Relaxed structures: Fm-3m TaC(100) on Fm-3m ZrN(100)

1 cell of TaC(100) on 1 of ZrN(100), with [01-1] along [011]; the film is strained by +2.8% and +2.8% in the plane and −0.6% along its normal. The learned potential PET-MAD placed the film on the substrate, for up to three pairs of terminations. DFT then relaxed up to 6 Å on each side of the interface, with the rest of the substrate held and the rest of the film rigid, and the same atoms of each slab alone.

The interface (6 C, 6 N, 6 Ta and 6 Zr atoms), relaxed in r2SCAN+rVV10:
24
Lattice="3.2387 0 0 0 3.2387 0 0 0 38.4" pbc="T T F"
N 0.004 0.001 6.74
Zr 1.621 1.62 6.943
N 1.621 1.619 9.095
Zr 3.238 3.237 9.127
N 0 0 11.404
Zr 1.619 1.619 11.404
Zr 0 0 13.694
N 1.619 1.619 13.694
N 0 0 15.989
Zr 1.619 1.619 15.956
N 1.619 1.619 18.277
Zr 0 3.238 18.3
C 0 3.238 20.532
Ta 1.619 1.619 20.596
C 1.619 1.619 22.741
Ta 0 3.238 22.728
Ta 1.619 1.619 24.909
C 0 3.238 24.948
Ta 0.001 0 27.135
C 1.62 1.619 27.135
Ta 1.621 1.618 29.296
C 0.003 3.238 29.365
Ta 0.005 0.003 31.407
C 1.624 1.62 31.615

The strained slab of Fm-3m TaC(100) alone (6 C and 6 Ta atoms), relaxed in r2SCAN+rVV10:
12
Lattice="3.2387 0 0 0 3.2387 0 0 0 25.6" pbc="T T F"
C 0.002 3.235 7.245
Ta 1.622 1.616 7.431
C 1.622 1.616 9.48
Ta 0.003 3.235 9.541
Ta 1.623 1.619 11.67
C 0.003 3.238 11.713
C 1.622 1.616 13.901
Ta 0.003 3.235 13.901
Ta 1.623 1.615 16.062
C 0.004 3.235 16.131
Ta 0.007 3.238 18.173
C 1.626 1.617 18.381
